Relaxed surfaces of ScNi4Si (Cmmm)

Miller indices refer to the conventional cell with roughly a = 4.8 Å, b = 7.9 Å, c = 3.9 Å. A slab's termination, or an adsorbate's site, needn't be the most stable one. Unless it was free, the lattice is the bulk crystal's, which may come from another functional.

A (110) slab (16 Ni, 4 Sc and 4 Si atoms), relaxed in PBEsol with the first 9 atoms held:
24
Lattice="3.9035 0 0 0 4.6186 0 0 0 29.9917" pbc="T T F"
Ni 1.952 1.042 12.238
Si 1.952 3.352 12.238
Ni 0 4.437 12.905
Sc 0 2.085 14.299
Ni 1.952 4.394 14.299
Ni 0 4.351 15.693
Si 1.952 0.818 16.36
Ni 1.952 3.127 16.36
Ni 0 1.903 17.027
Ni 0 0.127 7.663
Si 1.952 1.291 8.084
Ni 1.952 3.657 8.252
Ni 0 2.377 8.67
Sc 0 0.002 10.181
Ni 1.952 2.299 10.171
Ni 0 2.266 11.588
Ni 1.952 1.855 18.424
Sc 0 4.186 18.394
Ni 0 1.846 19.798
Si 1.952 2.947 20.443
Ni 1.952 0.647 20.582
Ni 0 4.012 21.163
Sc 0 1.688 22.34
Ni 1.952 3.761 22.528

A (010) slab (16 Ni, 4 Sc and 4 Si atoms), relaxed in PBEsol with the first 9 atoms held:
24
Lattice="3.9035 0 0 0 4.8379 0 0 0 29.3643" pbc="T T F"
Ni 1.952 1.209 12.078
Ni 1.952 3.628 12.078
Ni 0 0 12.772
Si 1.952 0 14.045
Sc 0 2.419 14.045
Ni 0 0 15.319
Ni 1.952 1.209 16.013
Ni 1.952 3.628 16.013
Ni 0 2.419 16.706
Ni 0 0 7.717
Ni 1.952 1.162 8.286
Ni 1.952 3.675 8.286
Ni 0 2.419 8.672
Sc 0 0 10.109
Si 1.952 2.419 10.114
Ni 0 2.419 11.355
Sc 0 0 18.022
Si 1.952 2.419 17.979
Ni 0 2.419 19.227
Ni 1.952 1.217 19.966
Ni 1.952 3.621 19.966
Ni 0 0 20.747
Sc 0 2.419 21.707
Si 1.952 0 21.939

A (131) slab (48 Ni, 12 Sc and 12 Si atoms), relaxed in PBEsol:
72
Lattice="6.0472 0 0 1.169 12.3776 0 0 0 26.8122" pbc="T T F"
Ni 6.62 12.061 7.764
Si 3.763 0.914 8.426
Ni 5.877 1.905 8.442
Ni 2.839 12.195 8.433
Ni 2.352 5.992 8.471
Si 4.481 7.015 8.486
Ni 6.546 7.882 8.489
Ni 1.562 10.136 8.498
Ni 0.892 4.145 8.553
Sc 4.857 10.272 8.638
Sc 4.186 4.045 8.667
Ni 2.032 2.072 9.325
Ni 2.687 8.187 9.377
Ni 2.985 0.043 10.421
Ni 4.221 2.092 10.389
Si 6.328 3.087 10.427
Ni 4.861 8.269 10.39
Si 0.909 9.216 10.43
Ni 2.978 10.325 10.423
Sc 7.189 12.367 10.381
Ni 2.367 4.158 10.461
Sc 0.599 6.195 10.489
Ni 3.617 6.205 10.454
Ni 4.574 4.218 11.45
Ni 5.184 10.415 11.394
Ni 4.315 0.159 12.425
Sc 2.512 2.218 12.385
Ni 5.539 2.22 12.396
Ni 0.723 4.274 12.401
Si 2.804 5.322 12.436
Sc 3.109 8.408 12.392
Ni 6.127 8.425 12.428
Ni 1.315 10.471 12.359
Si 3.399 11.492 12.398
Ni 4.895 6.353 12.473
Ni 0.466 0.237 13.387
Ni 1.046 6.435 13.425
Ni 2.664 0.32 14.339
Si 4.756 1.35 14.376
Ni 0.789 2.398 14.411
Ni 2.02 4.452 14.416
Sc 5.047 4.454 14.427
Ni 3.244 6.514 14.387
Si 5.329 7.558 14.414
Ni 2.601 10.625 14.384
Sc 5.619 10.642 14.42
Ni 1.366 8.579 14.454
Ni 2.985 2.455 15.362
Ni 3.544 8.635 15.419
Sc 0.913 0.477 16.323
Ni 3.943 0.468 16.358
Ni 5.192 2.515 16.351
Si 1.232 3.585 16.385
Ni 3.338 4.58 16.423
Ni 4.575 6.629 16.391
Sc 1.539 6.683 16.431
Ni 5.75 8.725 16.389
Si 1.772 9.834 16.383
Ni 3.867 10.781 16.422
Ni 6.041 10.863 17.435
Ni 5.527 4.6 17.487
Sc 3.373 2.628 18.145
Sc 3.871 8.778 18.174
Ni 5.207 0.68 18.341
Ni 0.62 2.527 18.259
Ni 1.118 8.914 18.314
Ni 2.182 11.168 18.324
Si 4.247 12.035 18.326
Ni 1.682 4.767 18.37
Si 3.796 5.759 18.386
Ni 5.889 6.855 18.379
Ni 2.108 6.989 19.048

A (100) slab (40 Ni, 10 Sc and 10 Si atoms), relaxed in PBEsol:
60
Lattice="7.807 0 0 0 7.869 0 0 0 26.9948" pbc="T T F"
Ni 5.855 1.278 7.702
Ni 5.855 6.591 7.702
Si 5.855 3.934 8.504
Ni 3.931 2.704 8.702
Ni 7.779 2.704 8.702
Si 1.952 3.934 8.712
Ni 3.931 5.165 8.702
Ni 7.779 5.165 8.702
Sc 3.935 0 8.838
Sc 7.775 0 8.838
Ni 1.952 1.921 9.789
Ni 1.952 5.948 9.789
Ni 5.855 1.965 9.892
Ni 5.855 5.904 9.892
Si 1.952 0 11.066
Ni 0.002 1.281 11.102
Ni 3.902 1.281 11.102
Sc 3.925 3.934 11.053
Sc 7.786 3.934 11.053
Ni 0.002 6.588 11.102
Ni 3.902 6.588 11.102
Si 5.855 0 11.171
Ni 1.952 1.993 12.259
Ni 5.855 1.984 12.304
Ni 1.952 5.876 12.259
Ni 5.855 5.885 12.304
Sc 0 0 13.497
Sc 3.903 0 13.497
Ni 0 2.665 13.497
Ni 3.903 2.665 13.497
Si 1.952 3.934 13.483
Si 5.855 3.934 13.512
Ni 0 5.204 13.497
Ni 3.903 5.204 13.497
Ni 1.952 1.984 14.691
Ni 5.855 1.993 14.736
Ni 1.952 5.885 14.691
Ni 5.855 5.876 14.736
Si 1.952 0 15.823
Si 5.855 0 15.929
Ni 3.905 1.281 15.893
Ni 7.805 1.281 15.893
Sc 0.021 3.934 15.942
Sc 3.882 3.934 15.942
Ni 3.905 6.588 15.893
Ni 7.805 6.588 15.893
Ni 1.952 1.965 17.103
Ni 1.952 5.904 17.103
Ni 5.855 1.921 17.206
Ni 5.855 5.948 17.206
Sc 0.032 0 18.156
Sc 3.872 0 18.156
Ni 0.028 2.704 18.292
Ni 3.876 2.704 18.292
Si 5.855 3.934 18.282
Ni 0.028 5.165 18.292
Ni 3.876 5.165 18.292
Si 1.952 3.934 18.491
Ni 1.952 1.278 19.293
Ni 1.952 6.591 19.293

A (041) slab (48 Ni, 12 Sc and 12 Si atoms), relaxed in PBEsol:
72
Lattice="9.0709 0 0 2.5803 9.3254 0 0 0 25.4406" pbc="T T F"
Sc 9.03 0.008 7.829
Ni 4.5 1.259 8.114
Ni 5.776 5.936 8.111
Si 2.329 1.805 8.36
Ni 6.817 1.917 8.43
Ni 7.38 4.161 8.44
Si 3.646 6.579 8.361
Ni 8.067 6.622 8.437
Ni 8.746 8.841 8.43
Ni 10.429 7.118 8.542
Ni 9.147 2.512 8.565
Sc 4.753 3.705 9.299
Sc 6.051 8.365 9.298
Ni 9.248 4.966 9.688
Ni 7.882 0.343 9.902
Ni 1.126 0.948 10.101
Si 5.655 0.954 10.098
Ni 1.803 3.27 10.075
Ni 2.445 5.593 10.074
Si 6.968 5.595 10.089
Ni 3.052 7.935 10.097
Ni 3.445 1.557 10.376
Ni 4.739 6.219 10.378
Sc 7.992 2.826 10.938
Sc 9.289 7.455 10.896
Ni 3.5 4.059 11.585
Ni 4.773 8.709 11.574
Ni 4.508 0.006 11.846
Si 10.327 4.668 11.812
Ni 6.456 6.995 11.844
Si 9.043 0.012 11.871
Ni 5.148 2.34 11.875
Ni 5.808 4.672 11.871
Ni 6.789 0.625 12.125
Ni 8.119 5.291 12.058
Sc 2.302 1.88 12.719
Sc 3.584 6.531 12.722
Ni 8.168 7.786 13.316
Ni 6.838 3.12 13.383
Ni 8.502 1.415 13.597
Si 4.63 3.743 13.628
Ni 9.15 3.738 13.57
Ni 9.809 6.071 13.566
Si 5.914 8.399 13.569
Ni 10.449 8.404 13.594
Ni 2.386 4.352 13.855
Ni 3.693 9.028 13.867
Sc 5.668 0.956 14.544
Sc 6.965 5.585 14.503
Ni 1.147 2.191 15.063
Ni 2.441 6.854 15.064
Ni 2.835 0.476 15.343
Ni 4.761 7.463 15.34
Si 9.302 7.457 15.343
Ni 3.442 2.817 15.366
Si 7.99 2.815 15.352
Ni 4.083 5.14 15.366
Ni 7.076 8.068 15.539
Ni 5.709 3.444 15.752
Sc 8.906 0.046 16.143
Sc 10.204 4.706 16.142
Ni 4.528 1.293 16.898
Ni 5.81 5.899 16.875
Ni 6.89 1.789 17.004
Ni 7.577 4.25 17.001
Ni 8.14 6.494 17.01
Ni 8.791 8.895 17.011
Si 2.24 1.832 17.08
Si 3.557 6.606 17.081
Ni 9.181 2.475 17.329
Ni 10.457 7.152 17.326
Sc 5.927 8.403 17.612

A (201) slab (40 Ni, 10 Sc and 10 Si atoms), relaxed in PBEsol:
60
Lattice="6.0472 0 0 -1.8549 11.9513 0 0 0 25.1808" pbc="T T F"
Si -1.555 11.722 7.624
Ni 2.046 0.776 8.486
Ni -0.118 1.811 8.516
Ni 3.773 9.82 8.474
Ni 2.44 11.831 8.535
Ni 4.841 4.047 8.57
Ni 3.367 5.828 8.587
Ni 0.961 6.558 8.563
Ni -1.088 7.65 8.587
Sc 0.476 9.908 8.645
Sc 1.473 3.959 8.687
Si 3.823 2.017 9.372
Si 2.772 7.889 9.355
Ni 3.003 0.02 10.512
Sc 6.021 0.035 10.546
Ni 1.757 2.049 10.504
Ni 3.392 3.969 10.526
Ni 0.778 8.014 10.485
Ni 4.613 8.961 10.521
Ni 2.422 9.926 10.451
Ni -0.452 3.009 10.55
Ni 2.087 5.992 10.575
Sc 5.111 5.984 10.589
Si 1.332 4.061 11.619
Si 0.36 10.035 11.553
Ni 2.125 11.109 12.549
Ni 1.791 0.143 12.569
Ni 0.504 2.159 12.59
Sc 3.528 2.159 12.59
Ni 5.264 4.175 12.611
Ni 3.076 5.16 12.631
Ni 0.881 6.115 12.621
Ni -0.424 8.134 12.59
Sc 2.6 8.134 12.59
Ni 4.319 10.154 12.56
Si 5.723 0.256 13.562
Si 4.841 6.234 13.627
Ni 1.46 1.309 14.63
Sc 1.034 4.282 14.635
Sc 0.089 10.285 14.592
Ni 3.113 10.277 14.606
Ni 3.663 0.349 14.655
Ni 5.298 2.268 14.677
Ni 4.052 4.297 14.669
Ni 2.778 6.343 14.73
Ni 0.587 7.308 14.66
Ni 4.422 8.255 14.696
Si 3.232 2.301 15.809
Si 2.428 8.38 15.826
Sc 5.582 0.359 16.494
Sc 4.724 6.361 16.536
Ni 2.214 0.27 16.611
Ni 2.761 4.438 16.646
Ni 0.241 8.619 16.594
Ni 4.239 9.71 16.618
Ni 1.833 10.441 16.594
Ni 1.126 2.507 16.665
Ni 5.009 3.542 16.695
Ni 1.427 6.449 16.707
Si 0.708 4.547 17.557

A (001) slab (16 Ni, 4 Sc and 4 Si atoms), relaxed in PBEsol with the first 12 atoms held:
24
Lattice="4.6186 0 0 -2.0848 4.1213 0 0 0 28.5622" pbc="T T F"
Ni 2.309 0 11.353
Ni -1.042 2.061 11.353
Si 1.267 2.061 11.353
Sc 0 0 13.305
Ni 2.352 1.394 13.305
Ni 0.182 2.728 13.305
Ni 2.309 0 15.257
Ni -1.042 2.061 15.257
Si 1.267 2.061 15.257
Sc 0 0 17.209
Ni 2.352 1.394 17.209
Ni 0.182 2.728 17.209
Si 1.267 2.061 7.442
Ni 2.309 0 7.492
Ni -1.042 2.061 7.492
Sc 0 0 9.341
Ni 2.351 1.394 9.402
Ni 0.183 2.727 9.402
Si 1.267 2.061 19.146
Ni 2.309 0 19.18
Ni -1.042 2.061 19.18
Sc 0 0 20.762
Ni 2.318 1.415 21.127
Ni 0.216 2.707 21.127

A (221) slab (48 Ni, 12 Sc and 12 Si atoms), relaxed in PBEsol:
72
Lattice="9.0709 0 0 -2.123 8.9899 0 0 0 25.8339" pbc="T T F"
Sc 0.209 0.065 7.795
Ni 3.424 3.098 8.195
Ni 2.322 7.615 8.193
Si 4.617 7.154 8.343
Ni 6.114 0.429 8.409
Ni 1.192 2.514 8.363
Si 5.666 2.627 8.376
Ni 5.009 4.955 8.441
Ni 0.007 7.374 8.394
Ni 7.864 2.009 8.729
Ni 6.802 6.526 8.696
Sc 3.432 0.779 9.339
Sc 2.479 5.304 9.397
Ni 6.863 4.089 9.688
Ni 5.746 8.551 9.843
Si -0.008 3.465 10.096
Ni -0.522 5.712 10.131
Ni 0.527 1.195 10.2
Ni 4.561 3.462 10.228
Ni 3.468 7.934 10.209
Si -1.109 7.906 10.251
Ni 2.228 2.873 10.479
Ni 1.168 7.354 10.482
Sc 6.716 1.602 11.079
Sc 5.65 6.053 11.073
Ni 2.159 0.307 11.71
Ni 1.097 4.799 11.69
Ni 7.852 4.228 11.938
Ni 3.861 1.973 12.01
Ni 2.784 6.468 12.027
Si 2.274 8.709 12.026
Ni 6.788 8.738 12.003
Si 3.313 4.205 12.054
Ni 4.496 8.123 12.343
Ni 5.556 3.626 12.366
Sc 1.009 2.394 12.924
Sc -0.054 6.861 12.91
Ni 5.529 1.132 13.491
Ni 4.469 5.63 13.468
Ni 3.237 0.517 13.831
Si 7.751 0.547 13.808
Ni 7.241 2.788 13.807
Si 6.712 5.05 13.78
Ni 6.164 7.283 13.823
Ni 2.173 5.027 13.896
Ni -0.143 4.457 14.144
Ni -1.204 8.949 14.124
Sc 4.375 3.202 14.761
Sc 3.309 7.654 14.755
Ni -0.214 1.902 15.352
Ni -1.274 6.382 15.355
Si 2.063 1.349 15.583
Ni 6.557 1.322 15.625
Ni 5.465 5.793 15.606
Ni 0.427 8.06 15.634
Ni 1.476 3.544 15.703
Si 0.963 5.79 15.737
Ni 4.28 0.705 15.991
Ni 3.162 5.166 16.146
Sc 7.546 3.951 16.437
Sc 6.593 8.476 16.495
Ni 3.223 2.73 17.138
Ni 2.161 7.247 17.105
Ni 0.947 1.882 17.44
Ni 5.017 4.3 17.393
Ni 3.912 8.826 17.425
Si 5.409 2.101 17.491
Si 4.359 6.628 17.458
Ni -0.237 6.741 17.471
Ni 7.703 1.64 17.641
Ni 6.601 6.157 17.638
Sc 2.869 0.2 18.039

A (130) slab (40 Ni, 10 Sc and 10 Si atoms), relaxed in PBEsol:
60
Lattice="7.807 0 0 0 8.2548 0 0 0 26.4294" pbc="T T F"
Si 5.855 2.036 7.613
Ni 5.855 6.556 7.677
Ni 0.005 2.755 8.587
Ni 3.898 2.755 8.587
Ni 5.855 4.166 8.578
Ni 0.017 5.468 8.621
Ni 3.887 5.468 8.621
Sc 4.056 0.021 8.77
Sc 7.654 0.021 8.77
Ni 1.952 4.095 8.774
Si 1.952 6.15 9.643
Ni 1.952 1.99 9.699
Ni 5.855 2.065 9.846
Si 5.855 6.094 9.799
Ni 1.952 8.124 10.813
Sc 0.017 3.998 10.889
Sc 3.887 3.998 10.889
Ni 0.004 6.725 10.864
Ni 3.9 6.725 10.864
Ni 5.855 8.133 10.945
Ni 0.001 1.278 10.968
Ni 3.902 1.278 10.968
Si 1.952 1.868 12.033
Ni 1.952 5.996 12.011
Si 5.855 1.864 12.133
Ni 5.855 6.015 12.084
Ni 0.004 2.49 13.186
Ni 3.9 2.49 13.186
Ni 1.952 3.868 13.193
Ni 5.855 3.885 13.236
Ni 3.907 5.263 13.244
Ni 7.803 5.263 13.244
Sc 0 8.004 13.215
Sc 3.903 8.004 13.215
Ni 1.952 1.737 14.345
Si 1.952 5.888 14.297
Ni 5.855 1.756 14.418
Si 5.855 5.884 14.397
Sc 3.92 3.754 15.541
Sc 7.79 3.754 15.541
Ni 3.905 6.475 15.462
Ni 7.806 6.475 15.462
Ni 1.952 7.874 15.485
Ni 3.907 1.027 15.565
Ni 7.803 1.027 15.565
Ni 5.855 7.883 15.617
Si 1.952 1.658 16.631
Ni 1.952 5.687 16.583
Ni 5.855 5.763 16.73
Si 5.855 1.603 16.786
Ni 5.855 3.658 17.656
Sc 0.153 7.731 17.659
Sc 3.751 7.731 17.659
Ni 3.92 2.284 17.808
Ni 7.79 2.284 17.808
Ni 3.909 4.998 17.842
Ni 7.801 4.998 17.842
Ni 1.952 3.586 17.851
Ni 1.952 1.196 18.752
Si 1.952 5.717 18.816

A (111) slab (20 Ni, 5 Sc and 5 Si atoms), relaxed in PBEsol with the first 11 atoms held:
30
Lattice="4.6186 0 0 2.0848 5.6765 0 0 0 28.112" pbc="T T F"
Sc 4.619 2.684 12.16
Si 3.352 5.523 12.16
Ni 5.661 5.523 12.16
Ni 2.352 1.672 13.118
Ni 2.309 4.026 13.577
Ni 4.8 0.704 14.036
Si 1.267 2.53 14.994
Ni 3.576 2.53 14.994
Sc 4.619 5.369 14.994
Ni 2.352 4.357 15.952
Ni 4.843 1.034 16.411
Ni 4.475 1.792 7.642
Ni 4.368 4.344 7.959
Ni 2.235 0.993 8.359
Ni 5.641 2.846 9.338
Si 3.306 2.859 9.266
Sc 4.602 0.031 9.429
Ni 4.421 4.669 10.286
Ni 2.297 1.353 10.736
Ni 2.267 3.683 11.206
Ni 4.794 3.387 16.885
Sc 2.529 2.351 17.797
Ni 3.553 5.195 17.844
Si 5.853 5.227 17.804
Ni 4.902 1.362 18.795
Ni 4.829 3.737 19.306
Ni 2.71 0.438 19.704
Sc 2.502 4.84 20.317
Si 3.808 2.203 20.636
Ni 1.549 2.274 20.602

A (021) slab (20 Ni, 5 Sc and 5 Si atoms), relaxed in PBEsol with the first 11 atoms held:
30
Lattice="4.8379 0 0 -2.419 5.5423 0 0 0 27.8583" pbc="T T F"
Si 2.419 4.124 11.607
Ni 0 0.86 12.095
Ni 1.209 2.727 12.992
Ni 3.628 2.727 12.992
Sc 0 5.498 12.992
Ni 2.419 4.594 13.889
Si 0 1.331 14.378
Ni 0 3.61 14.866
Sc 2.419 2.705 15.763
Ni -1.209 5.477 15.763
Ni 1.209 5.477 15.763
Ni -1.163 2.69 7.569
Ni 1.163 2.69 7.569
Sc 0 0.2 7.762
Ni 0 4.606 8.326
Si 2.419 1.339 8.815
Ni 2.419 3.67 9.311
Sc 0 2.761 10.191
Ni -1.206 5.528 10.232
Ni 1.206 5.528 10.232
Ni 2.419 1.854 11.106
Ni 0 1.805 16.678
Si 0 4.097 17.154
Ni 2.419 0.822 17.617
Sc 2.419 5.367 18.427
Ni 1.208 2.72 18.531
Ni 3.63 2.72 18.531
Ni 0 4.574 19.521
Si 2.419 1.248 19.839
Ni 2.419 3.512 20.358
